Relaxed structures from a DFT study of MeSH adsorbed on α-cristobalite SiO2(101) with 2.4 OSiMe3 and 2.4 OH per nm²

They can include metastable forms and reference structures, such as a clean host or a free molecule. Learned potentials proposed many of the starting structures, and made any amorphous part.

A slab (C13H52O64SSi36), relaxed in r2SCAN+rVV10 with the first 40 atoms held:
166
Lattice="12.8567 0 0 -2.0524 12.6918 0 0 0 33" pbc="T T F"
H 7.08 2.814 5
H 3.353 5.987 5
H -0.375 9.16 5
H 8.755 12.333 5
H 1.73 0.184 5.474
H 10.859 3.357 5.474
H 7.132 6.53 5.474
H 3.405 9.703 5.474
O 5.86 1.102 6.332
O 2.133 4.275 6.332
O 11.262 7.448 6.332
O 7.535 10.621 6.332
Si 6.589 2.542 6.355
Si 2.862 5.715 6.355
Si -0.866 8.888 6.355
Si 8.264 12.061 6.355
Si 2.254 0.294 6.843
O 9.267 0.518 6.773
Si 11.383 3.467 6.843
O 5.539 3.691 6.773
Si 7.656 6.64 6.843
O 1.812 6.864 6.773
Si 3.929 9.813 6.843
O 10.941 10.037 6.773
O 0 2.816 6.898
O 9.129 5.989 6.898
O 5.402 9.162 6.898
O 1.675 12.335 6.898
Si 5.232 0.017 7.345
O 2.383 1.84 7.29
Si 1.505 3.19 7.345
O 11.512 5.013 7.29
Si 10.634 6.363 7.345
O 7.785 8.186 7.29
Si 6.907 9.536 7.345
O 4.058 11.358 7.29
O 7.806 2.577 7.414
O 4.078 5.75 7.414
O 0.351 8.923 7.414
O 9.48 12.096 7.414
Si 9.103 1.725 7.834
Si 5.376 4.89 7.847
Si 1.648 8.066 7.84
O 10.412 2.669 7.866
O 6.681 5.845 7.866
O 2.955 9.015 7.866
Si 10.778 11.236 7.851
O -0.773 12.19 7.866
O 5.286 0.645 8.832
O 1.537 3.808 8.843
O 10.726 6.994 8.823
O 6.897 10.122 8.869
O 8.87 1.148 9.316
O 5.179 4.282 9.329
O 1.422 7.473 9.32
O 10.579 10.647 9.342
O 9.547 5.095 10.181
O 2.117 11.435 10.233
Si 4.83 0.217 10.317
O 0.469 1.903 10.278
Si 1.104 3.387 10.341
Si 10.229 6.558 10.29
O 5.8 8.272 10.364
Si 6.477 9.736 10.391
O 11.074 0.604 10.649
O 3.586 6.906 10.727
Si 9.588 1.214 10.755
O 7.35 3.748 10.765
Si 5.846 4.335 10.801
Si 2.099 7.526 10.782
O 9.121 7.62 10.775
O -0.115 10.128 10.782
Si -1.626 10.688 10.823
O 3.717 1.254 10.856
O -0.006 4.411 10.917
O 5.421 10.791 11.02
O 6.087 0.277 11.324
Si 12.533 0.905 11.278
O 9.691 2.726 11.332
O 2.37 3.447 11.34
Si 8.849 4.105 11.258
O 5.923 5.854 11.348
O 11.459 6.581 11.331
Si 5.051 7.218 11.338
O 2.194 9.041 11.344
Si 1.389 10.441 11.288
O 7.764 9.762 11.371
O -1.574 12.202 11.399
O 8.71 0.327 11.761
Si 3.608 2.533 11.841
O 4.954 3.425 11.79
O 1.206 6.631 11.776
Si 9.013 8.844 11.824
O 10.347 9.758 11.801
Si -0.129 5.726 11.856
Si 5.305 12.147 11.896
O 8.892 4.761 12.744
O 12.433 1.518 12.775
O 1.443 11.072 12.784
H 12.043 2.39 12.888
H 8.531 5.647 12.855
O 4.983 7.738 12.864
H 1.102 11.961 12.925
H 4.196 8.193 13.224
O 3.359 1.99 13.334
O 8.822 8.185 13.278
O -0.329 5.29 13.39
H 7.507 2.375 13.456
O 5.125 11.907 13.483
H 0.081 8.296 13.618
H 11.186 8.155 13.798
H 5.879 1.901 13.925
H 6.085 9.499 14.022
H 9.976 0.453 14.061
H 3.528 4.977 14.138
C 6.913 1.944 14.265
C -0.719 7.981 14.295
H 7.442 10.584 14.286
H 6.499 6.462 14.405
H 0.764 3.414 14.486
H 3.691 10.244 14.454
Si 7.576 0.267 14.727
H 5.007 4.174 14.659
C 6.923 9.71 14.684
Si 3.095 2.636 14.849
Si -0.44 6.208 14.781
Si 8.11 8.301 14.775
S 2.918 9.195 14.796
C 3.945 4.295 14.885
C 9.416 0.447 14.998
H 0.825 1.723 14.981
H 6.973 2.639 15.108
C 1.265 2.708 15.149
H 7.996 5.834 15.12
H 1.985 6.473 15.076
C 7.29 6.667 15.131
H 10.126 5.394 15.217
H -0.664 8.636 15.167
H 9.596 1.411 15.484
H 4.91 8.082 15.628
H 7.783 12.364 15.641
C 1.161 6.176 15.728
H 6.535 9.977 15.668
C 11.069 5.388 15.766
H 9.907 9.626 15.839
H 3.515 0.447 15.916
H 11.346 4.342 15.926
H 3.858 4.78 15.86
C 3.828 1.477 16.104
H 4.916 1.505 16.108
H 6.832 6.68 16.125
C 4.004 8.489 16.068
C 9.377 8.701 16.078
H 3.703 11.998 16.148
H 1.056 2.998 16.183
H 1.4 5.209 16.165
H 10.116 7.914 16.218
C 4.748 12.28 16.281
H 1.096 6.911 16.536
H 3.44 7.682 16.532
H 5.295 11.404 16.632
H 10.91 5.844 16.745
H 4.244 9.234 16.824
H 8.862 8.85 17.031
H 6.844 0.335 17.078
H 3.483 1.746 17.105

A slab (C13H52O64SSi36), relaxed in r2SCAN+rVV10 with the first 40 atoms held:
166
Lattice="12.8567 0 0 -2.0524 12.6918 0 0 0 33" pbc="T T F"
H 7.08 2.814 5
H 3.353 5.987 5
H -0.375 9.16 5
H 8.755 12.333 5
H 1.73 0.184 5.474
H 10.859 3.357 5.474
H 7.132 6.53 5.474
H 3.405 9.703 5.474
O 5.86 1.102 6.332
O 2.133 4.275 6.332
O 11.262 7.448 6.332
O 7.535 10.621 6.332
Si 6.589 2.542 6.355
Si 2.862 5.715 6.355
Si -0.866 8.888 6.355
Si 8.264 12.061 6.355
Si 2.254 0.294 6.843
O 9.267 0.518 6.773
Si 11.383 3.467 6.843
O 5.539 3.691 6.773
Si 7.656 6.64 6.843
O 1.812 6.864 6.773
Si 3.929 9.813 6.843
O 10.941 10.037 6.773
O 0 2.816 6.898
O 9.129 5.989 6.898
O 5.402 9.162 6.898
O 1.675 12.335 6.898
Si 5.232 0.017 7.345
O 2.383 1.84 7.29
Si 1.505 3.19 7.345
O 11.512 5.013 7.29
Si 10.634 6.363 7.345
O 7.785 8.186 7.29
Si 6.907 9.536 7.345
O 4.058 11.358 7.29
O 7.806 2.577 7.414
O 4.078 5.75 7.414
O 0.351 8.923 7.414
O 9.48 12.096 7.414
Si 9.103 1.724 7.832
Si 5.376 4.892 7.847
Si 1.648 8.067 7.839
O 10.412 2.67 7.866
O 6.682 5.845 7.865
O 2.956 9.015 7.866
Si 10.779 11.235 7.853
O -0.774 12.192 7.865
O 5.269 0.612 8.845
O 1.531 3.812 8.843
O 10.685 7.003 8.827
O 6.935 10.154 8.847
O 8.865 1.134 9.308
O 5.183 4.298 9.335
O 1.424 7.471 9.317
O 10.601 10.642 9.346
O 9.589 5.073 10.193
O 5.815 8.257 10.243
Si 4.829 0.21 10.348
O 0.502 1.894 10.284
Si 1.123 3.386 10.347
Si 10.233 6.554 10.307
Si 6.481 9.726 10.339
O 2.112 11.43 10.323
O 11.089 0.604 10.619
Si 9.591 1.182 10.742
O 3.611 6.905 10.69
O 7.366 3.771 10.751
Si 5.861 4.349 10.802
Si 2.123 7.522 10.769
Si -1.637 10.672 10.842
O 3.744 1.283 10.868
O 0.003 4.389 10.949
O 9.115 7.571 10.869
O -0.125 10.111 10.861
O 5.389 10.758 10.938
O 6.116 0.276 11.323
Si 12.539 0.903 11.264
O 9.685 2.689 11.329
O 2.398 3.465 11.331
Si 8.87 4.082 11.254
O 11.498 6.591 11.306
Si 5.083 7.238 11.266
O 2.219 9.03 11.34
O 5.933 5.869 11.364
O 7.733 9.741 11.356
Si 1.384 10.423 11.367
O -1.597 12.189 11.42
O 8.735 0.26 11.737
O 4.983 3.446 11.803
O 1.244 6.613 11.763
O 10.313 9.744 11.799
Si 3.633 2.556 11.854
Si -0.105 5.73 11.852
Si 8.975 8.842 11.867
Si 5.315 12.096 11.85
O 8.932 4.709 12.748
O 12.421 1.536 12.761
O 5.037 7.844 12.773
H 12.059 2.423 12.853
H 8.489 5.549 12.905
H 4.627 8.705 12.901
O 1.456 11.03 12.859
O 8.723 8.29 13.35
H 0.658 11.297 13.345
O 3.384 2.06 13.356
O -0.312 5.347 13.402
O 5.158 11.732 13.409
H -0.002 8.441 13.541
H 7.693 2.183 13.601
H 11.146 8.155 13.877
H 6.02 1.77 13.977
H 0.238 0.056 14.178
H 9.945 0.469 14.206
H 6.422 9.89 14.244
H 3.858 4.984 14.268
H 6.746 6.069 14.285
C -0.707 8.055 14.284
C 7.043 1.734 14.357
H 0.921 3.573 14.488
S -1.397 11.521 14.536
H 2.193 6.758 14.63
Si 5.526 12.681 14.736
H 5.24 4.017 14.774
Si -0.232 6.321 14.758
Si 8.042 8.097 14.848
Si 3.201 2.664 14.887
C 9.42 0.007 15.046
C 4.193 4.238 14.992
H 8.286 5.589 15.034
C 7.487 6.331 15.047
H 0.87 1.934 15.128
C 6.564 9.201 15.076
H 7.102 2.369 15.246
C 1.383 2.895 15.206
H 5.65 8.614 15.179
H -0.635 8.709 15.157
H 7.795 11.707 15.199
C 1.506 6.429 15.413
H 10.466 5.479 15.62
H 3.542 0.394 15.776
H 1.881 5.495 15.823
H 9.634 0.606 15.937
H 9.674 9.569 15.946
H 3.542 11.805 15.898
H 4.145 4.694 15.984
C 11.491 5.516 15.994
H 6.979 6.243 16.013
H 6.69 9.795 15.983
C 3.844 1.397 16.087
C 9.305 8.557 16.136
H 4.931 1.41 16.151
H 1.208 3.287 16.212
H 11.814 4.488 16.171
H 1.537 7.18 16.208
H 10.159 7.885 16.163
C 4.588 11.952 16.168
C -1.314 11.798 16.327
H 4.994 10.984 16.458
H -0.633 12.608 16.577
H 10.55 12.002 16.724
H -0.942 10.874 16.768
H 11.487 6.037 16.954
H 4.621 12.607 17.042
H 3.449 1.577 17.09
H 8.834 8.547 17.124

A slab (C13H52O64SSi36), relaxed in r2SCAN+rVV10 with the first 40 atoms held:
166
Lattice="12.8567 0 0 -2.0524 12.6918 0 0 0 33" pbc="T T F"
H 7.08 2.814 5
H 3.353 5.987 5
H -0.375 9.16 5
H 8.755 12.333 5
H 1.73 0.184 5.474
H 10.859 3.357 5.474
H 7.132 6.53 5.474
H 3.405 9.703 5.474
O 5.86 1.102 6.332
O 2.133 4.275 6.332
O 11.262 7.448 6.332
O 7.535 10.621 6.332
Si 6.589 2.542 6.355
Si 2.862 5.715 6.355
Si -0.866 8.888 6.355
Si 8.264 12.061 6.355
Si 2.254 0.294 6.843
O 9.267 0.518 6.773
Si 11.383 3.467 6.843
O 5.539 3.691 6.773
Si 7.656 6.64 6.843
O 1.812 6.864 6.773
Si 3.929 9.813 6.843
O 10.941 10.037 6.773
O 0 2.816 6.898
O 9.129 5.989 6.898
O 5.402 9.162 6.898
O 1.675 12.335 6.898
Si 5.232 0.017 7.345
O 2.383 1.84 7.29
Si 1.505 3.19 7.345
O 11.512 5.013 7.29
Si 10.634 6.363 7.345
O 7.785 8.186 7.29
Si 6.907 9.536 7.345
O 4.058 11.358 7.29
O 7.806 2.577 7.414
O 4.078 5.75 7.414
O 0.351 8.923 7.414
O 9.48 12.096 7.414
Si 9.104 1.723 7.833
Si 5.377 4.892 7.846
Si 1.648 8.067 7.842
O 10.411 2.67 7.866
O 6.681 5.845 7.865
O 2.957 9.015 7.865
Si 10.778 11.234 7.854
O -0.774 12.189 7.866
O 5.265 0.635 8.837
O 1.549 3.802 8.846
O 10.676 6.997 8.833
O 6.921 10.152 8.847
O 8.876 1.123 9.307
O 5.183 4.294 9.332
O 1.431 7.485 9.329
O 10.591 10.633 9.342
O 9.619 5.055 10.21
Si 4.854 0.172 10.325
O 0.518 1.865 10.264
Si 1.147 3.351 10.345
Si 10.262 6.536 10.324
O 5.889 8.211 10.264
Si 6.514 9.7 10.344
O 2.153 11.383 10.251
O 11.11 0.583 10.614
Si 9.61 1.156 10.739
O 7.382 3.767 10.729
O 3.636 6.933 10.673
Si 5.867 4.313 10.796
Si 2.135 7.509 10.781
O -0.1 10.1 10.785
Si -1.613 10.662 10.824
O 3.738 1.172 10.926
O 9.158 7.545 10.931
O 0.034 4.351 10.955
O 5.408 10.697 10.979
O 6.146 0.234 11.285
Si 12.561 0.882 11.262
O 9.69 2.662 11.33
O 2.427 3.399 11.327
Si 8.883 4.059 11.256
O 11.551 6.566 11.291
Si 5.107 7.218 11.277
O 7.797 9.753 11.315
Si 1.399 10.411 11.309
O 5.906 5.819 11.398
O 2.197 9.007 11.397
O -1.555 12.176 11.399
O 8.761 0.215 11.723
O 5.014 3.353 11.765
O 1.288 6.562 11.764
O 10.363 9.737 11.81
Si 3.652 2.488 11.866
Si -0.07 5.691 11.858
Si 9.01 8.851 11.883
Si 5.337 12.063 11.851
O 12.457 1.502 12.757
O 8.929 4.674 12.755
O 5.056 7.831 12.779
O 1.427 11.054 12.802
H 12.094 2.386 12.865
H 8.421 5.472 12.934
H 4.664 8.701 12.901
H 1.196 11.984 12.908
O 3.419 2.001 13.381
O -0.286 5.292 13.398
O 8.714 8.381 13.383
O 5.142 11.751 13.414
H 7.729 2.169 13.488
H -0.13 8.344 13.53
H 3.532 5.073 13.849
H 11.021 7.999 13.824
H 6.039 1.864 13.895
H -1.065 12.352 14.077
H 9.922 0.403 14.249
H 6.729 6.129 14.179
H -1.708 10.696 14.237
C 7.062 1.792 14.267
C -0.842 7.954 14.265
H 6.378 9.931 14.274
H 5.053 4.333 14.357
H 0.834 3.458 14.458
C 4.005 4.474 14.632
Si 7.526 0.045 14.728
Si 3.203 2.803 14.838
Si -0.345 6.241 14.776
C -1.409 11.594 14.777
H 2.062 6.795 14.882
Si 8.004 8.134 14.863
H 8.23 5.624 14.999
C 7.432 6.366 14.984
C 9.354 0.03 15.105
H 0.976 1.83 15.127
H 7.162 2.467 15.121
H -0.816 8.63 15.123
C 6.522 9.236 15.1
C 1.377 2.845 15.178
H 5.613 8.638 15.192
H 0.775 10.74 15.171
H 10.588 11.993 15.314
H 10.331 5.287 15.432
H 7.685 11.734 15.36
H 3.979 5.057 15.555
C 1.323 6.396 15.581
H 3.395 12.029 15.84
H 9.559 0.696 15.948
C 11.315 5.367 15.898
H 6.873 6.253 15.918
H 1.705 5.46 15.985
H 6.633 9.821 16.014
S -0.148 11.214 16.025
H 5.101 1.822 16.121
H 11.671 4.35 16.084
H 9.657 9.527 16.08
C 4.45 12.055 16.121
C 4.017 1.865 16.213
H 1.177 3.23 16.181
H 10.084 7.822 16.204
C 9.248 8.519 16.19
H 3.625 0.848 16.28
H 1.236 7.108 16.407
H 4.755 11.035 16.36
H 11.204 5.863 16.864
H 4.538 12.657 17.027
H 3.782 2.364 17.158
H 8.755 8.468 17.165

A slab (C13H52O64SSi36), relaxed in r2SCAN+rVV10 with the first 40 atoms held:
166
Lattice="12.8567 0 0 -2.0524 12.6918 0 0 0 33" pbc="T T F"
H 7.08 2.814 5
H 3.353 5.987 5
H -0.375 9.16 5
H 8.755 12.333 5
H 1.73 0.184 5.474
H 10.859 3.357 5.474
H 7.132 6.53 5.474
H 3.405 9.703 5.474
O 5.86 1.102 6.332
O 2.133 4.275 6.332
O 11.262 7.448 6.332
O 7.535 10.621 6.332
Si 6.589 2.542 6.355
Si 2.862 5.715 6.355
Si -0.866 8.888 6.355
Si 8.264 12.061 6.355
Si 2.254 0.294 6.843
O 9.267 0.518 6.773
Si 11.383 3.467 6.843
O 5.539 3.691 6.773
Si 7.656 6.64 6.843
O 1.812 6.864 6.773
Si 3.929 9.813 6.843
O 10.941 10.037 6.773
O 0 2.816 6.898
O 9.129 5.989 6.898
O 5.402 9.162 6.898
O 1.675 12.335 6.898
Si 5.232 0.017 7.345
O 2.383 1.84 7.29
Si 1.505 3.19 7.345
O 11.512 5.013 7.29
Si 10.634 6.363 7.345
O 7.785 8.186 7.29
Si 6.907 9.536 7.345
O 4.058 11.358 7.29
O 7.806 2.577 7.414
O 4.078 5.75 7.414
O 0.351 8.923 7.414
O 9.48 12.096 7.414
Si 9.103 1.725 7.834
Si 5.376 4.89 7.847
Si 1.647 8.066 7.84
O 10.412 2.669 7.866
O 6.681 5.845 7.866
O 2.955 9.015 7.866
Si 10.778 11.236 7.851
O -0.773 12.19 7.866
O 5.286 0.646 8.831
O 1.538 3.807 8.844
O 10.727 6.995 8.823
O 6.898 10.122 8.87
O 8.872 1.147 9.316
O 5.179 4.282 9.329
O 1.424 7.471 9.32
O 10.58 10.645 9.341
O 9.57 5.082 10.178
O 2.139 11.423 10.233
Si 4.845 0.208 10.318
O 0.491 1.893 10.281
Si 1.119 3.38 10.344
Si 10.242 6.549 10.29
O 5.818 8.26 10.362
Si 6.488 9.727 10.392
O 11.088 0.608 10.635
O 7.362 3.752 10.749
O 3.595 6.906 10.717
Si 9.598 1.207 10.752
Si 5.855 4.329 10.797
Si 2.107 7.52 10.78
O 9.13 7.601 10.786
O -0.104 10.13 10.77
Si -1.618 10.682 10.819
O 3.728 1.235 10.87
O 0.007 4.396 10.931
O 5.429 10.773 11.03
O 6.111 0.272 11.313
Si 12.544 0.9 11.276
O 9.692 2.716 11.338
O 2.392 3.44 11.334
Si 8.858 4.099 11.253
O 11.478 6.576 11.324
Si 5.058 7.212 11.335
O 2.197 9.034 11.347
Si 1.398 10.436 11.285
O 5.925 5.845 11.354
O 7.781 9.755 11.365
O -1.572 12.193 11.403
O 8.733 0.305 11.755
Si 3.624 2.523 11.843
O 4.975 3.408 11.785
O 1.223 6.618 11.776
Si 9.025 8.835 11.825
O 10.363 9.743 11.796
Si -0.115 5.718 11.859
Si 5.32 12.136 11.896
O 8.896 4.759 12.737
O 12.437 1.512 12.773
H 8.53 5.644 12.846
O 1.446 11.068 12.78
H 12.047 2.386 12.883
O 4.985 7.737 12.859
H 1.099 11.955 12.919
H 4.199 8.197 13.216
O 3.376 1.989 13.341
O 8.832 8.185 13.283
H 7.541 2.371 13.444
O -0.321 5.292 13.395
O 5.137 11.908 13.483
H 0.093 8.3 13.623
H 11.198 8.156 13.806
H 5.911 1.912 13.924
H 10 0.424 14.046
H 6.091 9.489 14.026
H 3.548 4.989 14.11
C 6.948 1.948 14.259
C -0.706 7.984 14.301
H 7.446 10.575 14.296
H 6.512 6.451 14.393
H 0.781 3.417 14.486
H 3.716 10.248 14.455
H 5.028 4.187 14.63
Si 7.601 0.268 14.724
C 6.926 9.699 14.69
Si 3.118 2.653 14.849
Si -0.422 6.212 14.786
Si 8.117 8.292 14.778
S 2.933 9.207 14.8
C 3.967 4.313 14.861
C 9.444 0.434 14.985
H 0.856 1.728 14.982
H 7.019 2.647 15.097
H 8.01 5.823 15.106
H 2.005 6.48 15.059
C 7.3 6.654 15.122
C 1.287 2.716 15.151
H 10.148 5.395 15.246
H -0.65 8.638 15.173
H 9.636 1.402 15.46
H 4.912 8.06 15.622
H 7.806 12.354 15.635
C 1.188 6.182 15.718
H 6.537 9.962 15.674
H 3.888 4.807 15.832
C 11.098 5.39 15.783
H 11.378 4.344 15.939
H 9.91 9.614 15.853
H 3.524 0.489 15.977
C 3.862 1.519 16.12
H 4.949 1.526 16.098
H 6.841 6.658 16.115
C 4.017 8.489 16.067
C 9.382 8.686 16.084
H 1.074 3.004 16.183
H 1.433 5.215 16.153
H 10.123 7.9 16.217
H 3.728 12.014 16.155
C 4.775 12.29 16.283
H 1.129 6.917 16.527
H 3.443 7.696 16.543
H 5.319 11.411 16.633
H 10.951 5.844 16.765
H 4.279 9.234 16.815
H 8.867 8.826 17.039
H 6.88 0.346 17.078
H 3.547 1.832 17.12

A slab (C12H48O64Si36), relaxed in r2SCAN+rVV10 with the first 40 atoms held:
160
Lattice="12.8567 0 0 -2.0524 12.6918 0 0 0 29" pbc="T T F"
H 7.08 2.814 5
H 3.353 5.987 5
H -0.375 9.16 5
H 8.755 12.333 5
H 1.73 0.184 5.474
H 10.859 3.357 5.474
H 7.132 6.53 5.474
H 3.405 9.703 5.474
O 5.86 1.102 6.332
O 2.133 4.275 6.332
O 11.262 7.448 6.332
O 7.535 10.621 6.332
Si 6.589 2.542 6.355
Si 2.862 5.715 6.355
Si -0.866 8.888 6.355
Si 8.264 12.061 6.355
Si 2.254 0.294 6.843
O 9.267 0.518 6.773
Si 11.383 3.467 6.843
O 5.539 3.691 6.773
Si 7.656 6.64 6.843
O 1.812 6.864 6.773
Si 3.929 9.813 6.843
O 10.941 10.037 6.773
O 0 2.816 6.898
O 9.129 5.989 6.898
O 5.402 9.162 6.898
O 1.675 12.335 6.898
Si 5.232 0.017 7.345
O 2.383 1.84 7.29
Si 1.505 3.19 7.345
O 11.512 5.013 7.29
Si 10.634 6.363 7.345
O 7.785 8.186 7.29
Si 6.907 9.536 7.345
O 4.058 11.358 7.29
O 7.806 2.577 7.414
O 4.078 5.75 7.414
O 0.351 8.923 7.414
O 9.48 12.096 7.414
Si 9.104 1.722 7.834
Si 5.377 4.892 7.847
Si 1.649 8.069 7.839
O 10.411 2.671 7.866
O 6.681 5.845 7.866
O 2.957 9.016 7.865
Si 10.778 11.235 7.854
O -0.774 12.19 7.865
O 5.281 0.635 8.836
O 10.677 7.001 8.828
O 6.935 10.151 8.847
O 1.521 3.802 8.85
O 8.882 1.123 9.309
O 5.181 4.295 9.333
O 1.431 7.485 9.324
O 10.587 10.64 9.344
O 9.61 5.068 10.216
O 2.121 11.406 10.236
Si 4.84 0.186 10.321
O 0.489 1.887 10.301
Si 10.251 6.551 10.316
O 5.878 8.225 10.261
Si 6.51 9.711 10.342
Si 1.124 3.372 10.359
O 11.096 0.576 10.652
O 7.376 3.767 10.73
O 3.635 6.935 10.672
Si 9.6 1.163 10.75
Si 5.865 4.323 10.798
Si 2.139 7.526 10.772
O -0.109 10.097 10.787
Si -1.618 10.669 10.828
O 3.733 1.215 10.884
O 9.14 7.566 10.898
O 5.401 10.722 10.946
O 0.024 4.378 10.989
O 6.112 0.232 11.311
Si 12.551 0.882 11.293
O 9.688 2.673 11.33
O 2.417 3.43 11.324
Si 8.875 4.067 11.258
O 11.535 6.598 11.287
Si 5.105 7.226 11.274
O 7.774 9.757 11.34
Si 1.391 10.423 11.301
O 5.915 5.833 11.388
O 2.211 9.03 11.372
O -1.552 12.181 11.405
O 8.727 0.243 11.736
Si 3.641 2.511 11.847
O 5.003 3.381 11.78
O 1.281 6.595 11.761
O 10.348 9.748 11.809
Si 5.318 12.065 11.85
Si -0.083 5.737 11.866
Si 9.003 8.853 11.875
O 12.448 1.486 12.795
O 8.913 4.677 12.759
O 5.049 7.831 12.779
O 1.431 11.061 12.793
H 12.069 2.363 12.909
H 8.458 5.508 12.924
H 4.667 8.705 12.906
H 1.079 11.948 12.921
O 3.397 1.998 13.35
O -0.305 5.41 13.424
O 8.733 8.336 13.365
H 0.016 8.494 13.437
O 5.145 11.7 13.405
H 7.678 2.146 13.62
H 11.182 8.214 13.85
H 5.992 1.746 13.949
H 3.868 4.976 14.14
C -0.656 8.144 14.226
H 9.907 0.351 14.265
H 6.406 9.883 14.326
C 7.003 1.701 14.356
H 0.934 3.623 14.402
H 6.859 6.057 14.395
H 2.26 6.824 14.54
H 5.25 4.013 14.661
Si -0.172 6.426 14.747
Si 5.466 12.644 14.749
Si 3.193 2.686 14.856
C 4.207 4.251 14.884
Si 8.094 8.136 14.881
H 0.856 1.986 15.05
C 1.376 2.943 15.13
H 8.454 5.639 15.057
C 7.629 6.348 15.116
H -0.556 8.845 15.058
C 6.554 9.152 15.12
C 7.293 12.655 15.118
H 7.043 2.333 15.247
H 5.67 8.513 15.152
C 1.587 6.518 15.345
H 7.692 11.671 15.364
H 10.55 5.639 15.722
H 1.951 5.578 15.755
H 3.425 11.802 15.839
H 4.175 4.742 15.859
H 9.674 9.716 15.934
H 3.355 0.498 15.996
H 9.544 0.624 15.967
C 11.59 5.675 16.049
H 4.882 1.376 16.127
C 3.8 1.487 16.137
H 1.191 3.345 16.13
H 7.177 6.241 16.107
H 1.655 7.275 16.133
H 10.253 8.062 16.135
C 9.361 8.686 16.128
H 6.617 9.693 16.066
C 4.471 11.899 16.132
H 11.908 4.649 16.248
H 4.837 10.903 16.381
H 11.633 6.229 16.99
H 4.514 12.51 17.037
H 3.509 1.836 17.132
H 8.921 8.656 17.129
